Relaxed structures: amorphous Ge30Ga25Zn25W20 oxide

A learned potential made each cell by melting and quenching, and DFT then relaxed it at 0 K.

A cell of the glass, with its volume free (Ga8Ge11O64W7Zn9), relaxed in r2SCAN+rVV10:
99
Lattice="11.2173 0 0 0 11.2173 0 0 0 11.2173" pbc="T T T"
Zn 2.334 9.666 0.202
Zn 0.644 4.939 0.335
O 0.82 8.596 0.336
O 10.122 5.761 0.378
O 2.244 0.42 0.496
O 6.15 6.258 0.459
O 1.116 3.002 0.713
Ge 10.549 9.374 0.673
O 2.269 5.749 1.02
Ga 6.473 4.681 1.423
O 3.31 8.354 1.512
O 5.225 10.217 1.531
O 10.928 10.933 1.52
O 5.203 3.251 1.667
Ge 9.594 5.244 1.925
O 8.218 4.141 2.025
O 9.709 8.69 2.137
W 2.533 6.973 2.269
O 7.893 10.962 2.489
O 9.962 2.148 2.613
O 6.839 8.165 2.626
O 11.092 4.727 2.706
Ge 8.127 9.274 2.813
Ge 10.482 0.591 2.957
O 0.944 7.436 2.963
O 6.178 5.427 3.104
Ge 4.597 2.658 3.194
O 9.104 6.413 3.223
O 5.143 1.006 3.311
O 2.846 2.449 3.284
Zn 4.437 10.263 3.272
Zn 8.655 3.015 3.637
O 3.583 6.293 3.592
Ga 7.315 6.741 3.706
Ga 10.441 7.79 3.737
Ga 6.865 0.523 3.81
O 2.732 9.818 3.833
O 0.807 0.824 4.005
O 9.621 11.215 4.423
Ga 11.157 4.813 4.509
O 8.736 8.748 4.451
Ga 5.026 5.516 4.579
O 6.057 10.211 4.627
O 7.427 1.991 4.696
O 4.926 3.614 4.665
W 1.865 2.009 4.836
O 0.022 9.28 4.752
O 1.369 3.751 4.992
O 10.924 6.562 5.145
Ge 1.755 9.271 5.094
O 9.622 3.965 5.162
O 6.541 6.467 5.377
O 3.267 1.159 5.583
O 2.074 7.616 5.704
O 4.619 8.525 5.883
W 9.541 10.03 5.883
Zn 6.422 2.991 5.953
O 4.1 5.685 6.363
W 6.039 9.615 6.446
O 7.842 10.469 6.387
Ge 3.543 7.333 6.628
O 1.038 1.879 6.678
O 9.762 8.428 6.746
O 1.825 10.061 6.729
Ge 9.151 4.206 6.856
Ge 10.787 6.876 6.904
O 7.438 4.242 7.004
Zn 4.359 1.239 7.113
O 0.591 5.21 7.09
O 10.453 11.029 7.061
Zn 7.304 6.416 7.221
O 9.34 5.935 7.304
O 6.783 8.374 7.442
O 5.263 2.79 7.498
O 5.214 10.792 7.491
O 2.667 3.581 7.735
Ga 0.832 0.378 7.825
O 10.206 3.212 7.837
Ga 4.334 4.341 7.781
W 0.864 3.687 8.021
O 0.495 7.629 8.197
O 3.196 7.968 8.235
Ge 1.69 8.91 8.191
O 4.913 5.525 8.988
O 1.29 10.303 9.15
O 0.989 1.756 9.212
O 7.533 6.441 9.22
O 0.887 4.375 9.626
Ge 6.278 5.557 10.084
Zn 8.185 7.985 10.119
O 3.853 9.858 10.248
O 3.516 2.595 10.408
O 6.61 9.109 10.402
O 5.86 0.726 10.519
O 6.641 3.924 10.725
O 9.352 9.319 10.67
W 1.936 1.912 10.837
Zn 5.407 2.509 10.934
W 5.422 10.269 10.989

A cell of the glass, with its volume free (Ga8Ge11O64W7Zn9), relaxed in r2SCAN+rVV10:
99
Lattice="11.2291 0 0 0 11.2291 0 0 0 11.2291" pbc="T T T"
O 10.899 5.932 0.08
O 6.014 6.871 0.083
O 0.776 1.737 0.196
Zn 8.43 0.584 0.578
W 3.447 10.741 0.597
O 9.321 2.421 1.049
O 1.969 6.856 0.988
O 0.173 9.258 1.006
O 3.547 9.082 1.149
O 8.615 7.373 1.226
O 5.073 2.495 1.545
Ge 10.912 1.975 1.585
Ge 6.985 6.907 1.68
O 8.399 10.376 1.868
O 3.016 0.479 2.037
Zn 5.421 4.265 1.971
Zn 1.781 8.461 2.09
O 5.672 10.932 2.141
O 0.5 3.342 2.381
O 6.686 5.455 2.503
O 6.28 8.285 2.472
Zn 10.274 10.074 2.487
O 10.952 0.672 2.688
Ge 6.947 9.877 2.71
Ga 5.683 1.385 2.833
O 3.782 5.119 2.752
O 1.601 9.821 3.499
O 7.197 2.128 3.581
O 2.08 7.07 3.632
Ga 2.846 11.145 3.866
Ge 0.925 2.97 4.009
W 2.924 5.629 4.198
O 10.152 9.216 4.242
O 4.53 1.006 4.271
O 2.162 1.764 4.395
O 8.112 7.185 4.416
O 7.068 10.174 4.455
O 1.466 4.565 4.558
Ga 0.552 9.441 4.978
O 10.854 2.615 5.083
O 3.755 9.892 5.072
Ge 7.768 1.837 5.169
O 9.04 0.582 5.299
Ga 3.732 2.324 5.307
O 3.955 4.095 5.276
Zn 8.726 9.725 5.423
Zn 5.462 10.737 5.391
O 3.764 6.613 5.61
O 6.436 5.204 5.717
Ge 10.67 1.068 5.873
W 7.262 6.765 5.855
O 0.597 11.05 5.92
Ga 3.269 8.4 6.033
O 8.457 3.128 6.134
O 6.343 1.428 6.156
O 6.11 8.163 6.286
O 1.418 8.378 6.25
Zn 4.748 5.149 6.765
O 3.574 1.534 6.977
O 8.419 6.727 7.222
O 9.023 9.568 7.345
O 5.693 10.597 7.441
O 10.333 4.555 7.544
O 10.386 1.563 7.551
W 9.303 3.215 7.804
O 3.866 8.519 7.816
Ge 6.469 0.924 7.881
Ge 5.56 8.875 7.884
Zn 0.978 8.585 8.059
O 3.662 4.134 8.153
O 8.086 1.007 8.383
O 5.619 5.99 8.411
Ga 8.471 8.195 8.42
W 3.395 2.452 8.565
Zn 9.654 11.034 8.586
O 1.542 2.202 8.663
O 5.348 1.88 8.834
O 7.948 3.719 8.851
O 0.105 9.877 9.041
O 6.746 8.535 9.068
O 1.244 7.21 9.383
O 10.143 2.967 9.703
O 9.475 7.596 9.774
Ge 0.618 2.775 10.057
W 5.2 5.758 10.133
O 3.459 6.012 10.298
O 3.549 2.3 10.37
O 1.485 4.278 10.369
O 9.926 11.194 10.644
O 5.516 4.126 10.732
W 1.407 6.103 10.742
O 1.97 10.721 10.749
Ga 8.458 3.278 10.772
Ge 0.17 10.218 10.769
O 4.858 0.081 10.87
Ga 5.39 2.019 10.923
O 7.229 1.872 10.996
O 8.229 5.071 11.086
Ge 9.235 6.479 11.068

A cell of the glass, with its volume free (Ga10Ge11O67W7Zn9), relaxed in r2SCAN+rVV10:
104
Lattice="11.1196 0 0 0 11.1196 0 0 0 11.1196" pbc="T T T"
O 11.066 2.025 0.017
Ga 11.009 5.008 0.152
Ge 1.817 2.681 0.267
Ga 4.364 1.679 0.57
O 6.741 3.786 0.802
O 9.209 4.795 0.773
O 0.292 10.618 0.787
O 3.645 3.425 0.891
Ge 4.07 5.143 1.084
O 9.018 0.596 1.227
Zn 7.131 0.947 1.308
O 2.675 6.178 1.375
O 5.453 8.49 1.397
Zn 1.138 8.944 1.397
O 8.282 8.181 1.473
W 10.635 1.141 1.723
Ga 4.156 9.798 1.675
O 1.524 1.875 1.819
O 4.18 0.527 1.99
O 0.256 4.901 2.026
W 6.954 8.732 2.411
Ge 6.427 3.819 2.518
O 5.137 5.052 2.518
O 0.479 7.527 2.536
O 10.031 2.574 2.628
O 2.594 9.48 2.564
O 7.03 10.514 2.602
O 6.238 2.117 2.821
Zn 9.544 4.524 2.775
Ge 1.564 5.801 2.772
Zn 2.255 0.362 2.924
O 0.159 0.239 3.293
O 2.655 4.542 3.518
O 7.651 4.565 3.536
Zn 5.13 0.753 3.814
O 3.611 7.029 3.812
O 9.284 6.376 3.921
O 6.771 7.666 3.879
O 4.752 9.829 3.868
W 10.573 7.577 4.134
O 9.834 9.15 4.21
O 3.239 1.113 4.451
O 0.92 6.19 4.454
Ga 7.092 6.011 4.638
W 3.586 8.667 4.636
Ge 3.735 5.315 4.663
Ga 10.755 1.039 4.862
O 8.965 1.397 5.079
O 0.758 2.48 5.093
O 1.98 9.132 5.143
O 5.398 5.268 5.214
O 6.33 0.493 5.394
Ge 2.463 2.319 5.419
O 3.634 3.608 5.711
O 6.595 3.131 6.015
O 10.91 7.577 6.044
W 7.488 1.59 6.107
O 2.975 6.034 6.141
O 4.395 8.284 6.206
Ga 1.167 6.318 6.387
O 7.431 6.312 6.378
O 11.059 11.099 6.415
O 8.955 3.555 6.81
Ga 5.132 3.992 6.855
Zn 10.493 9.262 6.951
O 2.305 1.687 7.105
O 0.548 4.694 7.054
O 8.547 8.881 7.413
Ga 3.784 7.053 7.531
Ge 0.769 0.961 7.648
Ge 8.089 7.212 7.661
O 7.654 0.991 7.812
W 10.075 4.38 7.839
O 4.91 5.564 8.003
O 9.501 6.106 7.951
O 1.915 7.056 8.094
O 10.843 2.293 8.171
O 5.028 2.765 8.259
O 4.495 10.967 8.284
Zn 3.549 1.575 8.619
O 10.97 8.832 8.778
Zn 8.281 10.265 8.775
O 1.45 0.059 8.935
O 4.441 8.114 8.932
O 7.049 7.14 9.098
Zn 6.484 2.044 9.273
O 7.112 4.473 9.416
Ge 5.949 5.801 9.437
Ge 0.915 7.602 9.472
W 4.93 9.757 9.485
O 9.83 11.091 9.463
O 9.84 4.02 9.633
Ga 9.882 1.785 9.716
O 6.687 9.824 9.731
Ga 0.331 10.226 10.064
O 8.206 2.249 10.311
O 11.01 6.498 10.273
O 2.921 1.617 10.467
O 1.409 4.17 10.631
O 1.602 8.727 10.629
Ge 8.12 3.963 10.809
O 4.915 5.896 10.84
O 5.891 1.143 10.909
O 3.967 10.08 10.944

A cell of the glass, with its volume free (Ga8Ge10O65W8Zn9), relaxed in r2SCAN+rVV10:
100
Lattice="11.0484 0 0 0 11.0484 0 0 0 11.0484" pbc="T T T"
O 9.299 0.892 0.221
O 9.767 7.331 0.159
O 1.166 5.966 0.276
O 5.447 0.465 0.361
W 5.575 7.385 0.437
Ge 4.403 10.131 0.6
O 2.792 10.827 0.634
Zn 7.299 1.22 0.808
O 6.397 5.114 0.823
O 4.139 6.559 1.094
W 0.121 7.033 1.207
O 6.883 7.905 1.531
O 2.317 4.233 1.638
O 1.028 8.51 1.783
O 4.723 9.121 1.987
Ge 2.374 0.548 2.211
O 1.035 1.639 2.203
O 6.346 2.53 2.229
O 7.809 10.6 2.18
Ge 6.675 4.26 2.308
O 3.519 1.858 2.679
O 10.703 6.206 2.688
Ga 6.378 9.552 2.712
Zn 3.87 5.753 2.764
O 8.37 4.244 2.906
Ga 1.876 3.08 3.107
O 5.79 5.322 3.419
Ga 5.185 1.763 3.457
Ga 1.847 8.75 3.459
O 2.552 10.396 3.466
Ga 8.877 10.941 3.59
O 10.907 3.513 3.652
O 5.648 0.042 3.8
O 2.802 7.201 3.865
O 8.577 1.699 3.998
O 2.925 4.619 4.001
O 10.675 10.945 3.981
W 9.245 3.319 4.28
O 8.627 7.057 4.358
O 6.296 8.766 4.389
Zn 10.497 6.838 4.582
O 5.245 2.965 4.84
Zn 6.995 5.8 4.842
O 0.471 8.598 4.751
O 2.231 2.594 5.07
O 8.808 9.734 5.128
O 0.728 5.577 5.346
Ge 2.381 6.205 5.273
Ge 7.766 8.296 5.252
Ga 5.092 10.191 5.322
Ge 3.757 3.632 5.381
O 8.071 4.328 5.472
W 10.946 10.259 5.678
Zn 0.766 3.76 5.865
O 3.833 9.039 5.926
O 3.994 0.61 5.961
O 10.006 3.012 6.031
O 3.74 5.289 6.151
O 1.419 11.035 6.2
O 6.971 7.156 6.337
O 9.904 0.519 6.537
O 6.413 10.38 6.71
O 2.132 7.125 6.805
O 7.462 2.037 6.865
W 2.757 1.367 6.994
O 3.665 2.964 7.15
O 10.671 9.076 7.155
Ga 8.26 3.942 7.339
O 1.085 2.462 7.356
Ge 3.315 8.309 7.386
Ge 10.471 1.866 7.596
O 9.526 5.452 7.67
W 7.051 0.613 7.802
Zn 3.47 5.6 8.056
Zn 6.428 6.764 8.101
O 4.482 7.268 8.171
O 6.857 4.697 8.342
O 9.314 2.839 8.494
O 3.073 0.711 8.574
Ge 0.532 8.815 8.645
O 2.247 9.157 8.552
O 5.738 1.171 8.806
O 8.323 7.615 8.802
O 11.01 0.827 8.948
O 8.335 10.896 8.871
O 0.241 7.101 8.986
W 9.548 6.438 9.172
O 2.664 4.922 9.536
Ge 9.843 11.026 9.917
O 6.227 6.569 10.035
O 10.715 9.506 10.023
Zn 4.293 1.407 10.075
Ga 7.094 4.534 10.215
O 8.937 5.113 10.277
Zn 9.483 2.851 10.516
O 4.889 8.852 10.497
O 0.284 3.435 10.633
O 2.979 2.558 10.697
O 7.549 2.834 10.76
W 1.942 3.994 10.904

A cell of the glass, with its volume free (Ga10Ge11O67W7Zn9), relaxed in r2SCAN+rVV10:
104
Lattice="11.2882 0 0 0 11.2882 0 0 0 11.2882" pbc="T T T"
O 0.275 2.021 0.1
O 2.68 4.192 0.085
O 0.743 10.122 0.45
O 7.802 6.389 0.797
O 9.266 0.525 1.11
Zn 1.225 3.242 1.101
Ge 6.276 7.228 1.059
Zn 9.068 8.08 1.218
O 3.507 0.848 1.341
O 8.142 3.517 1.309
Ga 6.014 10.258 1.287
O 2.284 7.702 1.528
O 10.888 7.222 1.562
O 7.074 8.761 1.567
O 4.76 3.257 1.673
O 4.337 9.589 1.658
Ga 0.746 8.861 1.8
O 6.333 0.519 2.322
O 0.621 4.586 2.443
O 5.223 6.588 2.363
O 10.246 9.4 2.419
Ge 3.192 10.741 2.391
Ge 9.889 11.078 2.561
Ge 3.782 2.056 2.694
O 2.088 2.582 2.738
Ge 11.012 6.013 2.803
Ga 3.475 7.282 2.849
Ga 4.87 4.691 2.942
W 8.264 4.042 3.001
O 1.761 9.989 2.973
O 9.341 5.52 3.179
O 3.219 5.501 3.333
O 6.621 4.49 3.551
O 11.037 0.553 3.682
Ga 2.039 4.127 3.741
O 8.557 11.11 3.735
O 3.797 0.522 3.797
O 8.87 2.702 3.885
W 6.793 0.135 4.045
O 5.844 9.877 3.956
O 4.178 3.232 4.078
O 0.321 6.546 4.373
O 3.484 8.186 4.464
O 6.33 1.61 4.877
Ga 4.969 8.947 5.253
O 0.4 9.393 5.282
O 1.407 4.096 5.415
W 0.081 11.113 5.375
Zn 1.917 8.19 5.613
Zn 5.345 3.12 5.682
Zn 3.499 0.771 5.76
O 6.211 7.733 5.826
Ge 0.517 5.506 5.873
O 7.276 10.663 5.908
O 1.53 0.595 6.012
O 6.195 4.733 6.142
O 4.364 10.316 6.352
O 9.988 11.24 6.488
O 1.308 6.76 6.746
O 4.127 2.227 6.806
O 10.485 4.941 6.832
W 5.767 6.296 6.888
O 4.046 6.366 7.039
O 8.341 1.687 7.28
O 2.438 8.946 7.427
W 8.029 11.115 7.449
O 8.57 9.542 8.063
O 8.547 4.158 8.211
W 3.796 9.909 8.168
O 6.509 0.185 8.412
O 6.474 6.343 8.526
Zn 1.643 7.379 8.517
O 3.583 0.363 8.563
Ga 3.69 2.297 8.564
O 9.587 6.771 8.604
O 5.155 8.945 8.635
W 10.063 5.092 8.721
Ge 8.781 2.443 8.798
O 10.538 2.757 8.855
O 1.932 2.811 9.101
O 3.957 4.244 9.078
O 0.724 0.195 9.173
O 0.641 5.202 9.237
Zn 9.742 8.571 9.175
O 0.36 8.642 9.303
O 9.032 0.525 9.448
Ge 0.545 1.866 9.715
Ge 2.318 4.721 9.697
Zn 4.951 6.144 9.71
O 2.871 6.503 9.78
Ga 6.322 1.195 9.964
O 2.848 9.532 9.967
O 7.535 2.622 10.065
Ge 1.121 10.022 10.073
O 4.733 2.017 10.185
O 9.452 4.828 10.478
O 9.164 9.283 10.915
O 5.888 4.855 11.019
Ge 8.707 10.956 10.954
Ga 4.516 3.607 11.126
Ga 7.725 4.621 11.102
O 5.171 7.601 11.059
O 6.877 11.071 11.09
Zn 3.275 8.017 11.182
